Relaxed structures from a DFT study of interstitial H near the interface of SiO2 on Si(001) under 1.5% biaxial tension

They can include metastable forms and reference structures, such as a clean host or a free molecule. Learned potentials proposed many of the starting structures, and made any amorphous part.

A periodic cell (H7O69Si133, charge +1), relaxed in r2SCAN:
209
Lattice="11.0519 0 0 0 11.0519 0 0.5807 0.1501 29.684" pbc="T T T"
O 2.854 8.32 0.158
O 8.449 2.746 0.253
Si 4.458 4.18 0.641
Si 1.694 7.218 0.598
Si 3.981 9.451 0.62
Si 1.314 1.284 0.7
Si 7.584 7.504 0.748
Si 9.294 9.248 0.712
Si 7.358 1.604 0.757
Si 9.568 3.821 0.837
Si 2.87 5.511 1.837
Si 8.447 5.605 1.94
Si 0.094 8.334 1.941
Si 5.671 8.336 1.906
Si 2.869 0.026 1.957
Si 5.761 2.819 2.034
Si 0.055 2.65 2.143
Si 8.426 11.015 2.053
Si 4.296 6.878 3.229
Si 4.294 1.407 3.289
Si 1.512 4.149 3.279
Si 9.862 6.893 3.333
Si 1.473 9.71 3.317
Si 7.084 4.234 3.362
Si 6.952 9.717 3.358
Si 9.779 1.287 3.471
Si 2.901 2.783 4.637
Si 2.898 8.282 4.588
Si 8.406 8.295 4.632
Si 5.622 0.043 4.706
Si 8.421 2.783 4.7
Si 0.167 5.517 4.68
Si 5.644 5.557 4.674
Si 0.142 11.015 4.764
Si 1.525 1.4 6.021
Si 7.022 1.419 6.037
Si 9.827 4.143 6.029
Si 4.272 4.162 6.007
Si 1.543 6.918 5.998
Si 7.036 6.933 6.013
Si 9.775 9.643 6.042
Si 4.242 9.67 5.995
Si 8.424 5.532 7.344
Si 5.647 2.794 7.367
Si 11.195 2.763 7.38
Si 2.905 5.542 7.366
Si 5.644 8.313 7.353
Si 11.185 8.273 7.351
Si 2.881 11.054 7.356
Si 8.409 11.067 7.368
Si 4.262 1.401 8.682
Si 9.799 1.385 8.729
Si 1.525 4.148 8.71
Si 7.047 4.163 8.708
Si 4.282 6.928 8.724
Si 9.811 6.897 8.696
Si 1.494 9.671 8.702
Si 7.012 9.699 8.709
Si 11.19 5.518 10.043
Si 8.409 8.286 10.009
Si 5.621 11.098 10.039
Si 2.91 2.769 10.053
Si 8.415 2.781 10.071
Si 5.679 5.542 10.058
Si 2.881 8.312 10.062
Si 11.18 11.043 10.067
Si 1.539 1.376 11.394
Si 6.981 1.423 11.402
Si 4.299 4.158 11.4
Si 9.819 4.159 11.414
Si 1.518 6.882 11.393
Si 7.059 6.927 11.403
Si 9.767 9.643 11.374
Si 4.246 9.738 11.398
Si 11.236 2.774 12.712
Si 2.947 5.537 12.749
Si 11.13 8.218 12.703
Si 5.653 8.351 12.671
Si 8.321 11.015 12.667
Si 5.633 2.806 12.822
Si 8.451 5.551 12.774
Si 2.885 11.089 12.819
Si 9.78 1.33 13.888
Si 4.328 7.005 14.044
Si 1.445 9.585 14.001
Si 1.603 4.11 14.088
Si 6.983 9.665 14.099
Si 4.271 1.434 14.231
Si 7.022 4.27 14.157
Si 9.793 6.911 14.186
Si 8.292 2.568 15.205
Si 11.032 10.92 15.237
Si 11.307 5.51 15.408
Si 2.85 8.29 15.369
Si 5.813 5.867 15.497
Si 8.377 8.332 15.484
Si 5.622 11.021 15.51
Si 3.127 3.023 15.609
O 1.035 0.943 15.899
H 9.114 3.32 16.426
Si 4.271 4.719 16.72
Si 4.056 9.735 16.736
Si 9.522 9.916 16.738
Si 7.304 1.092 16.763
Si 1.83 6.671 16.752
Si 10.574 3.849 16.86
Si 0.928 1.985 17.12
O 2.444 2.568 17.093
Si 7.01 7.242 17.065
O 3.038 5.681 17.276
O 8.461 11.084 17.252
H 3.155 10.67 17.469
O 6.871 2.068 17.99
O 5.116 4.087 17.964
O 1.037 7.304 18.027
O 10.138 9.141 18.045
H 10.173 4.214 18.233
Si 5.486 8.657 18.197
O 0.394 1.154 18.388
O 7.7 4.527 18.624
Si 6.439 3.482 18.668
O 9.659 6.586 18.745
Si 10.742 7.81 18.771
Si 8.091 6.107 18.919
O 6.103 9.962 19.004
O 4.917 7.629 19.347
Si 11.181 1.199 19.991
O 6.006 3.168 20.173
O 9.582 1.154 20.309
O 11.171 8.261 20.259
O 0.811 2.574 20.471
O 7.81 6.34 20.507
Si 5.825 10.538 20.508
O 4.88 0.795 20.55
O 0.77 10.888 20.603
O 3.408 2.935 20.765
Si 4.885 2.352 21.013
Si 4.703 7.791 20.957
O 1.774 4.987 21.103
O 7.258 10.982 21.081
Si 11.136 9.556 21.243
Si 1.943 3.365 21.322
O 3.173 7.357 21.267
O 5.071 9.34 21.318
Si 8.791 0.249 21.421
O 9.575 9.889 21.535
O 5.664 6.819 21.809
Si 2.455 6.124 22.048
Si 7.138 6.183 21.987
O 5.366 2.542 22.545
O 7.081 4.627 22.458
O 0.851 9.216 22.61
O 8.846 1.049 22.808
O 1.681 2.895 22.838
O 3.605 5.313 22.848
O 1.409 6.715 23.123
O 7.909 7.039 23.122
Si 6.321 3.536 23.405
H 2.095 3.355 23.578
Si 0.733 8.055 23.733
O 10.247 7.736 24.026
Si 8.229 1.246 24.282
O 7.324 2.595 24.259
O 5.409 4.376 24.442
Si 4.021 5.191 24.397
Si 8.774 7.301 24.471
O 7.366 10.959 24.666
O 2.8 4.325 25.038
O 4.186 6.659 25.039
O 1.44 8.54 25.087
O 9.492 1.488 25.264
O 8.857 5.898 25.295
O 8.166 8.514 25.378
O 5.636 8.897 25.433
H 2.882 10.597 25.449
Si 7.057 9.681 25.64
O 0.821 2.749 25.867
Si 4.717 7.74 26.132
Si 2.253 9.468 26.143
Si 2.1 3.632 26.325
Si 10.386 2.271 26.359
O 9.584 3.651 26.718
Si 9.151 5.224 26.742
O 3.425 8.499 26.767
O 3.226 2.695 27.006
O 5.45 4.175 27.134
O 7.037 10.335 27.132
O 5.582 6.871 27.212
O 1.676 4.829 27.313
O 1.228 10.072 27.255
O 10.37 6.078 27.424
O 10.636 1.174 27.543
O 5.451 1.459 27.453
O 7.775 5.357 27.583
Si 4.674 2.859 27.706
Si 6.181 5.475 27.802
Si 6.252 0.239 28.182
Si 11.285 10.897 28.239
Si 0.621 5.588 28.268
O 10.152 9.88 28.825
O 1.434 6.798 28.976
H 7.874 7.41 28.999
O 5.203 10.35 28.99
O 7.331 0.952 29.151
O 4.486 3.173 29.288
O 11.117 4.505 29.323
H 2.43 2.344 29.368
O 5.885 5.411 29.403
O 1.022 0.303 29.574

A periodic cell (H7O69Si133, charge +1), relaxed in r2SCAN:
209
Lattice="11.0519 0 0 0 11.0519 0 0.5807 0.1501 29.684" pbc="T T T"
O 2.859 8.301 0.177
O 8.455 2.725 0.271
Si 4.454 4.172 0.647
Si 1.701 7.199 0.624
Si 3.981 9.435 0.645
Si 1.318 1.264 0.717
Si 9.297 9.231 0.718
Si 7.356 1.591 0.777
Si 7.588 7.484 0.762
Si 9.575 3.801 0.853
Si 2.874 5.489 1.861
Si 5.673 8.31 1.925
Si 5.753 2.8 2.044
Si 8.448 5.581 1.956
Si 0.092 8.312 1.957
Si 2.861 11.049 1.983
Si 8.424 10.991 2.065
Si 0.058 2.626 2.162
Si 4.294 1.379 3.306
Si 1.517 4.119 3.3
Si 4.303 6.847 3.256
Si 1.471 9.676 3.342
Si 7.083 4.205 3.378
Si 9.864 6.865 3.35
Si 6.958 9.687 3.377
Si 9.782 1.255 3.487
Si 2.898 8.246 4.612
Si 2.901 2.747 4.66
Si 8.42 2.746 4.714
Si 0.167 5.484 4.697
Si 5.646 5.517 4.704
Si 8.408 8.261 4.654
Si 5.622 11.062 4.723
Si 0.138 10.979 4.789
Si 1.527 1.36 6.044
Si 4.274 4.112 6.041
Si 9.828 4.103 6.043
Si 1.544 6.877 6.021
Si 7.042 6.894 6.037
Si 4.246 9.631 6.014
Si 7.025 1.377 6.057
Si 9.776 9.602 6.071
Si 5.648 2.733 7.403
Si 11.192 2.722 7.399
Si 2.903 5.498 7.391
Si 8.427 5.484 7.365
Si 11.185 8.224 7.38
Si 5.644 8.272 7.375
Si 2.883 11.009 7.377
Si 8.405 11.022 7.394
Si 4.27 1.324 8.726
Si 9.796 1.344 8.748
Si 1.526 4.098 8.735
Si 7.045 4.117 8.729
Si 9.816 6.838 8.727
Si 4.285 6.882 8.745
Si 1.5 9.625 8.723
Si 7.014 9.646 8.741
Si 8.406 8.222 10.033
Si 2.921 2.719 10.07
Si 8.405 2.733 10.092
Si 5.678 5.495 10.082
Si 11.194 5.458 10.084
Si 2.884 8.26 10.087
Si 5.619 11.007 10.105
Si 11.18 10.996 10.076
Si 1.549 1.324 11.394
Si 6.976 1.373 11.429
Si 4.306 4.106 11.426
Si 9.804 4.102 11.446
Si 1.536 6.834 11.421
Si 7.056 6.866 11.441
Si 9.77 9.587 11.372
Si 4.252 9.615 11.487
Si 11.222 2.688 12.71
Si 11.135 8.174 12.705
Si 8.327 10.95 12.656
Si 2.961 5.48 12.785
Si 8.44 5.51 12.815
Si 5.654 8.194 12.812
Si 2.88 11.034 12.829
Si 5.641 2.775 12.857
Si 9.77 1.239 13.876
Si 1.463 9.519 14.007
Si 1.536 4.103 14.055
Si 6.979 9.64 14.111
Si 4.262 1.389 14.229
Si 7.098 4.14 14.22
Si 9.808 6.879 14.195
Si 4.358 6.781 14.26
Si 11.037 10.85 15.234
Si 8.557 2.641 15.295
Si 11.247 5.447 15.45
Si 2.88 8.244 15.383
Si 3.025 2.981 15.522
Si 8.403 8.337 15.472
Si 5.661 11.046 15.523
Si 6.009 5.634 15.776
O 1.026 0.87 15.919
Si 10.221 3.669 16.597
Si 7.38 1.193 16.691
Si 1.754 6.696 16.729
Si 4.085 9.731 16.722
Si 9.499 9.939 16.768
Si 0.726 1.997 17.041
O 2.23 2.643 17.015
Si 7.09 7.282 17.105
Si 3.748 4.314 17.261
O 5.504 4.559 17.257
O 2.972 5.74 17.307
O 8.447 11.122 17.269
H 3.174 10.648 17.467
O 6.836 2.23 17.87
H 9.796 4.021 17.965
O 1.031 7.419 17.992
O 10.072 9.183 18.106
Si 5.518 8.674 18.185
O 11.335 1.208 18.375
Si 6.483 3.693 18.438
H 3.646 3.722 18.578
O 7.742 4.656 18.702
O 9.743 6.613 18.83
Si 10.769 7.883 18.799
Si 8.162 6.234 18.98
O 6.167 9.977 18.969
O 4.958 7.66 19.355
O 5.619 3.493 19.766
Si 11.091 1.289 19.973
O 4.938 0.947 20.281
O 9.496 1.223 20.31
O 11.256 8.347 20.264
O 0.7 2.683 20.434
Si 5.807 10.638 20.416
O 7.824 6.509 20.544
O 0.712 11.007 20.622
Si 4.825 2.485 20.79
O 3.283 2.909 20.817
Si 4.69 7.905 20.946
O 1.762 5.07 21.052
O 7.196 11.052 21.106
O 3.171 7.43 21.238
O 4.965 9.494 21.226
Si 11.116 9.643 21.232
Si 1.83 3.445 21.311
Si 8.748 0.267 21.406
O 9.525 9.898 21.434
O 5.675 7.007 21.857
Si 2.439 6.202 22.01
Si 7.138 6.332 22.013
O 5.514 2.644 22.236
O 7.073 4.76 22.424
O 0.788 9.325 22.629
O 8.879 0.985 22.831
O 1.496 3.038 22.829
O 3.574 5.377 22.817
O 1.389 6.807 23.071
O 7.919 7.131 23.175
Si 6.333 3.582 23.276
H 1.937 3.468 23.571
Si 0.731 8.135 23.725
O 7.31 2.612 24.127
O 10.266 7.789 24.082
Si 8.207 1.26 24.266
O 5.339 4.29 24.336
Si 3.999 5.186 24.358
Si 8.792 7.359 24.523
O 7.323 10.998 24.688
O 2.761 4.349 25.008
O 4.233 6.627 25.04
O 1.492 8.604 25.052
O 9.44 1.535 25.276
O 8.865 5.945 25.329
O 8.187 8.572 25.428
O 5.643 8.891 25.431
H 2.942 10.633 25.523
Si 7.044 9.709 25.66
O 0.811 2.747 25.857
Si 4.731 7.727 26.131
Si 2.283 9.487 26.159
Si 2.086 3.642 26.306
Si 10.373 2.282 26.362
O 9.598 3.674 26.732
Si 9.157 5.245 26.767
O 3.433 8.478 26.762
O 3.227 2.716 26.977
O 5.455 4.183 27.117
O 5.594 6.875 27.224
O 7.01 10.346 27.154
O 1.659 4.83 27.303
O 1.233 10.063 27.262
O 10.63 1.163 27.526
O 5.435 1.465 27.465
O 10.368 6.093 27.466
O 7.777 5.355 27.599
Si 4.667 2.873 27.695
Si 6.183 5.474 27.811
Si 6.23 0.248 28.206
Si 11.282 10.893 28.239
Si 0.624 5.577 28.288
O 10.154 9.872 28.831
O 1.45 6.774 28.999
H 7.873 7.39 29.015
O 5.187 10.357 29.019
O 7.318 0.957 29.167
O 4.471 3.191 29.274
O 11.125 4.481 29.335
H 2.456 2.322 29.396
O 5.883 5.403 29.41
O 1.016 0.306 29.572

A periodic cell (H7O69Si133, net moment 1 μB), relaxed in r2SCAN:
209
Lattice="11.0519 0 0 0 11.0519 0 0.5807 0.1501 29.684" pbc="T T T"
O 2.861 8.328 0.159
O 8.458 2.752 0.256
Si 1.701 7.226 0.605
Si 3.99 9.458 0.625
Si 1.324 1.293 0.707
Si 4.466 4.188 0.651
Si 9.305 9.256 0.717
Si 7.366 1.612 0.764
Si 9.576 3.828 0.843
Si 7.593 7.513 0.753
Si 2.876 5.517 1.844
Si 8.456 5.613 1.946
Si 0.103 8.343 1.949
Si 5.679 8.343 1.912
Si 2.879 0.034 1.962
Si 5.771 2.828 2.042
Si 0.062 2.656 2.15
Si 8.434 11.022 2.058
Si 4.304 6.886 3.236
Si 4.302 1.415 3.296
Si 1.518 4.155 3.287
Si 9.87 6.901 3.341
Si 1.482 9.718 3.324
Si 7.093 4.243 3.369
Si 6.96 9.724 3.365
Si 9.786 1.293 3.478
Si 2.909 2.79 4.646
Si 2.907 8.29 4.596
Si 8.414 8.303 4.642
Si 5.63 0.051 4.714
Si 8.429 2.79 4.705
Si 0.174 5.523 4.689
Si 5.652 5.565 4.682
Si 0.149 11.024 4.772
Si 1.532 1.408 6.031
Si 7.03 1.427 6.045
Si 9.832 4.147 6.036
Si 4.28 4.17 6.017
Si 1.551 6.925 6.005
Si 7.043 6.941 6.022
Si 4.25 9.678 6.003
Si 9.784 9.651 6.052
Si 0.149 2.771 7.39
Si 5.656 2.802 7.377
Si 8.43 5.536 7.352
Si 2.912 5.552 7.376
Si 5.651 8.322 7.364
Si 11.193 8.278 7.361
Si 2.888 11.06 7.365
Si 8.418 11.076 7.378
Si 4.267 1.41 8.688
Si 9.809 1.391 8.742
Si 1.527 4.162 8.719
Si 7.054 4.171 8.722
Si 4.289 6.937 8.735
Si 9.819 6.899 8.702
Si 1.503 9.676 8.714
Si 7.022 9.708 8.719
Si 5.628 0.058 10.044
Si 8.419 8.287 10.011
Si 2.912 2.781 10.054
Si 8.428 2.791 10.083
Si 11.195 5.529 10.062
Si 5.681 5.551 10.072
Si 2.887 8.317 10.08
Si 11.189 11.045 10.08
Si 1.546 1.39 11.398
Si 6.988 1.435 11.405
Si 4.291 4.168 11.408
Si 9.829 4.169 11.435
Si 1.522 6.894 11.422
Si 7.071 6.936 11.411
Si 9.778 9.633 11.381
Si 4.256 9.748 11.407
Si 8.331 11.012 12.648
Si 11.238 2.767 12.729
Si 11.137 8.23 12.743
Si 5.666 8.361 12.679
Si 5.648 2.834 12.814
Si 2.937 5.532 12.776
Si 8.453 5.563 12.792
Si 2.897 11.108 12.822
Si 9.742 1.342 13.874
Si 4.334 7.017 14.045
Si 1.453 9.627 14.027
Si 1.592 4.101 14.126
Si 6.999 9.684 14.1
Si 4.306 1.45 14.215
Si 7.043 4.255 14.162
Si 9.809 6.894 14.225
Si 8.39 2.656 15.226
Si 11.023 10.981 15.242
Si 2.88 8.332 15.367
Si 11.3 5.477 15.468
Si 5.827 5.868 15.483
Si 8.394 8.355 15.491
Si 5.682 11.08 15.512
Si 3.157 3.008 15.611
O 0.951 1.074 15.884
Si 7.375 1.196 16.731
Si 4.265 4.742 16.708
Si 1.83 6.71 16.702
Si 4.097 9.787 16.709
Si 9.527 9.958 16.748
O 2.553 2.477 17.093
Si 7.008 7.26 17.054
Si 0.977 2.046 17.174
O 3.036 5.716 17.246
Si 10.811 4.02 17.251
O 8.472 11.129 17.257
H 3.182 10.709 17.443
H 9.404 3.736 17.584
O 6.856 2.111 17.983
O 5.087 4.13 17.981
O 1.038 7.365 17.979
O 10.119 9.174 18.069
Si 5.483 8.671 18.183
O 0.496 1.111 18.413
H 0.385 4.626 18.462
Si 6.407 3.508 18.672
O 7.643 4.575 18.698
O 9.658 6.599 18.716
Si 10.743 7.826 18.743
Si 8.086 6.144 18.919
O 6.118 9.946 19.027
O 4.887 7.643 19.329
Si 11.203 1.155 19.991
O 5.967 3.163 20.173
O 9.595 1.093 20.284
O 11.176 8.235 20.251
O 0.781 2.532 20.538
O 7.848 6.411 20.519
Si 5.832 10.517 20.522
O 4.887 0.772 20.583
O 0.784 10.853 20.634
O 3.384 2.888 20.799
Si 4.691 7.78 20.939
Si 4.875 2.333 21.022
O 1.771 4.955 21.129
O 7.262 10.954 21.115
Si 11.141 9.517 21.243
O 3.167 7.333 21.27
O 5.067 9.32 21.331
Si 8.805 0.212 21.413
Si 1.925 3.331 21.355
O 9.581 9.849 21.55
O 5.656 6.799 21.782
Si 7.143 6.198 21.971
Si 2.462 6.098 22.054
O 7.1 4.635 22.432
O 5.372 2.546 22.551
O 0.854 9.171 22.615
O 8.881 1.028 22.796
O 1.68 2.89 22.886
O 3.622 5.297 22.852
O 1.426 6.68 23.149
O 7.876 7.046 23.145
Si 6.345 3.543 23.382
H 2.122 3.36 23.602
Si 0.734 8.018 23.739
O 10.246 7.697 24.024
O 7.358 2.602 24.228
Si 8.257 1.249 24.261
O 5.448 4.385 24.438
Si 4.054 5.191 24.395
Si 8.766 7.296 24.475
O 7.388 10.97 24.669
O 4.217 6.664 25.03
O 2.839 4.332 25.059
O 1.424 8.512 25.103
O 9.514 1.498 25.252
O 8.841 5.897 25.308
O 8.185 8.524 25.386
O 5.654 8.909 25.437
H 2.868 10.575 25.42
Si 7.077 9.693 25.641
O 0.837 2.765 25.874
Si 4.736 7.745 26.125
Si 2.251 9.453 26.134
Si 2.118 3.643 26.334
Si 10.4 2.277 26.354
O 9.592 3.651 26.721
Si 9.154 5.223 26.75
O 3.437 8.498 26.755
O 3.232 2.698 27.024
O 5.454 4.181 27.138
O 7.052 10.346 27.135
O 5.598 6.877 27.21
O 1.689 4.842 27.319
O 1.241 10.07 27.255
O 10.377 6.079 27.424
O 10.65 1.175 27.533
O 5.461 1.465 27.456
O 7.784 5.351 27.601
Si 4.684 2.864 27.714
Si 6.188 5.48 27.808
Si 6.263 0.245 28.187
Si 11.3 10.902 28.237
Si 0.628 5.595 28.272
O 10.166 9.889 28.828
O 1.436 6.808 28.982
H 7.882 7.42 29.003
O 5.214 10.354 28.991
O 7.339 0.961 29.156
O 4.502 3.177 29.296
O 11.124 4.509 29.324
H 2.439 2.36 29.38
O 5.885 5.422 29.407
O 1.041 0.314 29.566

A periodic cell (H7O69Si133, net moment 1 μB), relaxed in r2SCAN:
209
Lattice="11.0519 0 0 0 11.0519 0 0.5807 0.1501 29.684" pbc="T T T"
O 2.851 8.318 0.163
O 8.445 2.743 0.265
Si 1.691 7.217 0.618
Si 3.977 9.449 0.639
Si 1.316 1.284 0.717
Si 4.462 4.18 0.661
Si 9.295 9.248 0.736
Si 7.355 1.603 0.78
Si 7.586 7.504 0.77
Si 9.564 3.818 0.856
Si 2.872 5.509 1.854
Si 5.67 8.336 1.925
Si 2.867 0.023 1.977
Si 8.45 5.603 1.963
Si 0.096 8.333 1.964
Si 5.762 2.819 2.057
Si 8.425 11.014 2.075
Si 0.053 2.646 2.159
Si 4.293 1.406 3.311
Si 1.513 4.145 3.297
Si 4.298 6.877 3.251
Si 1.475 9.707 3.342
Si 7.086 4.234 3.387
Si 9.865 6.892 3.358
Si 6.952 9.715 3.381
Si 9.78 1.286 3.494
Si 2.902 8.28 4.612
Si 5.625 0.043 4.728
Si 2.903 2.783 4.659
Si 8.425 2.782 4.723
Si 0.172 5.514 4.701
Si 5.647 5.559 4.697
Si 8.409 8.294 4.655
Si 0.144 11.015 4.787
Si 1.527 1.4 6.045
Si 4.276 4.162 6.031
Si 1.549 6.914 6.021
Si 7.04 6.934 6.039
Si 4.247 9.669 6.019
Si 7.026 1.417 6.061
Si 9.833 4.139 6.051
Si 9.778 9.642 6.067
Si 0.147 2.762 7.403
Si 5.653 2.794 7.386
Si 2.912 5.543 7.389
Si 8.432 5.529 7.362
Si 5.65 8.317 7.377
Si 11.189 8.268 7.369
Si 2.888 11.055 7.374
Si 8.413 11.066 7.39
Si 4.271 1.399 8.701
Si 1.534 4.147 8.732
Si 7.056 4.161 8.727
Si 4.29 6.931 8.747
Si 9.818 6.891 8.717
Si 1.499 9.671 8.715
Si 7.019 9.7 8.738
Si 9.801 1.386 8.752
Si 8.42 8.281 10.018
Si 5.631 0.053 10.055
Si 2.923 2.77 10.062
Si 8.417 2.78 10.086
Si 5.692 5.544 10.067
Si 11.197 5.512 10.053
Si 2.886 8.32 10.069
Si 11.186 11.039 10.071
Si 1.548 1.374 11.391
Si 6.985 1.427 11.428
Si 4.321 4.152 11.406
Si 9.826 4.156 11.425
Si 1.526 6.887 11.393
Si 7.075 6.922 11.418
Si 9.775 9.64 11.377
Si 4.25 9.747 11.407
Si 11.225 2.744 12.697
Si 2.959 5.537 12.715
Si 11.136 8.22 12.688
Si 5.664 8.357 12.66
Si 8.349 11.014 12.654
Si 5.652 2.828 12.836
Si 8.46 5.543 12.777
Si 2.895 11.102 12.813
Si 9.759 1.329 13.9
Si 1.594 4.124 14.03
Si 4.336 6.994 14.023
Si 1.445 9.595 13.978
Si 6.991 9.681 14.079
Si 4.272 1.459 14.231
Si 7.096 4.212 14.179
Si 9.819 6.907 14.179
Si 11.045 10.926 15.212
Si 8.528 2.709 15.341
Si 2.877 8.316 15.322
Si 11.267 5.43 15.396
Si 5.87 5.864 15.434
Si 8.383 8.335 15.452
Si 5.683 11.085 15.485
Si 3.049 3.039 15.571
O 1.064 0.903 15.931
Si 10.266 3.68 16.611
Si 4.365 4.649 16.61
Si 1.733 6.732 16.64
Si 7.402 1.168 16.721
Si 4.102 9.772 16.678
Si 9.526 9.918 16.706
Si 7.027 7.229 17.045
Si 0.827 2.039 17.059
O 2.332 2.682 17.06
O 8.474 11.078 17.25
O 3.109 5.76 17.364
H 3.198 10.667 17.459
O 5.104 4.071 17.938
O 6.867 2.05 18.001
H 9.875 4.086 17.977
O 1.047 7.311 18
O 10.128 9.124 18.026
Si 5.481 8.639 18.139
H 3.461 6.204 18.166
O 11.407 1.236 18.384
Si 6.425 3.455 18.665
O 7.649 4.53 18.687
O 9.675 6.552 18.731
Si 10.731 7.797 18.741
Si 8.099 6.1 18.911
O 6.108 9.888 19.022
O 4.786 7.6 19.259
Si 11.123 1.198 19.969
O 5.929 3.146 20.155
O 11.174 8.234 20.234
O 9.523 1.121 20.297
O 4.854 0.748 20.547
O 7.846 6.368 20.509
Si 5.797 10.489 20.501
O 0.731 2.544 20.553
O 0.722 10.873 20.555
O 3.349 2.867 20.784
Si 4.648 7.747 20.892
Si 4.841 2.307 21.005
O 1.746 4.941 21.123
O 7.213 10.932 21.12
O 3.127 7.297 21.222
Si 11.112 9.536 21.202
O 5.015 9.285 21.284
Si 8.758 0.203 21.411
Si 1.896 3.316 21.359
O 9.546 9.843 21.499
O 5.631 6.766 21.707
Si 7.116 6.17 21.952
Si 2.42 6.092 22.054
O 7.056 4.61 22.416
O 5.339 2.515 22.531
O 0.827 9.207 22.578
O 8.847 0.988 22.808
O 1.67 2.879 22.891
O 3.582 5.308 22.859
O 1.379 6.708 23.117
O 7.823 7.023 23.136
Si 6.306 3.517 23.371
H 2.107 3.346 23.612
Si 0.689 8.053 23.705
O 10.194 7.736 23.963
O 7.324 2.583 24.214
Si 8.225 1.232 24.272
O 5.405 4.358 24.421
Si 4.02 5.179 24.402
Si 8.735 7.296 24.455
O 7.35 10.96 24.683
O 4.2 6.65 25.033
O 2.803 4.321 25.057
O 1.377 8.536 25.072
O 9.485 1.496 25.254
O 8.857 5.902 25.287
O 8.144 8.51 25.374
H 2.846 10.571 25.419
O 5.616 8.904 25.455
Si 7.043 9.681 25.657
O 0.815 2.751 25.884
Si 4.698 7.735 26.137
Si 2.211 9.452 26.124
Si 2.096 3.631 26.346
Si 10.373 2.272 26.362
O 9.569 3.653 26.711
Si 9.144 5.23 26.74
O 3.382 8.478 26.741
O 3.222 2.692 27.023
O 5.44 4.177 27.134
O 7.033 10.332 27.148
O 5.556 6.872 27.225
O 1.2 10.069 27.239
O 1.672 4.832 27.326
O 10.367 6.076 27.423
O 10.614 1.169 27.539
O 5.452 1.458 27.461
O 7.762 5.37 27.568
Si 4.674 2.858 27.72
Si 6.17 5.476 27.81
Si 6.248 0.239 28.202
Si 11.275 10.899 28.244
Si 0.612 5.588 28.283
O 10.151 9.884 28.843
O 1.424 6.797 28.992
H 7.879 7.409 29.019
O 5.194 10.348 29
O 7.325 0.954 29.168
O 4.496 3.175 29.298
O 11.1 4.499 29.324
H 2.441 2.357 29.4
O 5.888 5.406 29.409
O 1.039 0.316 29.553
